Relaxed surfaces of CdI2SiF4 (I-4)

Miller indices refer to the conventional cell with roughly a = 4.5 Å, c = 22.9 Å. A slab's termination, or an adsorbate's site, needn't be the most stable one. Unless it was free, the lattice is the bulk crystal's, which may come from another functional.

A (001) slab (1 Cd, 4 F, 2 I and 1 Si atoms), relaxed in r2SCAN with the first atom held:
8
Lattice="4.3821 0 0 0 4.3821 0 0 0 22.9831" pbc="T T F"
I 0 2.191 10.72
I 2.191 0 7.19
Cd 0 0 8.955
F 1.285 0.898 14.062
F 3.097 3.484 14.062
Si 2.191 0 14.962
F 3.089 0.904 15.863
F 1.293 3.478 15.863

A (116) slab (5 Cd, 20 F, 10 I and 5 Si atoms), relaxed in r2SCAN with the first 16 atoms held:
40
Lattice="6.1973 0 0 0 15.0814 0 0 0 26.2638" pbc="T T F"
F 1.562 5.554 11.754
F 3.373 3.004 12.09
F 5.923 3.02 12.07
F 4.635 5.216 12.186
I 4.648 13.606 12.503
Si 4.648 3.721 12.635
Cd 0 11.262 12.635
I 4.648 8.917 12.767
F 4.661 3.644 14.194
F 0.274 1.094 14.53
F 2.824 1.11 14.51
F 1.537 3.306 14.626
I 1.549 11.696 14.943
Si 1.549 1.811 15.075
Cd 3.099 9.352 15.075
I 1.549 7.007 15.207
I 4.827 2.596 7.024
F 6.03 7.191 7.301
F 3.552 6.591 7.369
F 4.294 8.997 7.761
I 4.721 12.948 7.922
Si 4.662 7.496 7.984
Cd 5.743 0.442 8.22
F 4.779 7.231 9.52
F 0.371 4.889 9.605
F 2.919 4.792 9.735
F 1.73 7.048 9.706
I 1.685 0.55 10.023
Si 1.646 5.565 10.194
Cd 3.057 13.171 10.204
I 1.539 10.828 10.307
F 1.561 1.724 16.632
F 4.633 1.422 16.865
F 3.381 14.283 16.921
F 5.923 14.303 16.867
Cd 5.699 7.063 17.098
I 4.666 9.632 17.408
Si 4.657 15.042 17.407
I 4.777 4.879 18.225
F 4.69 15.052 18.964
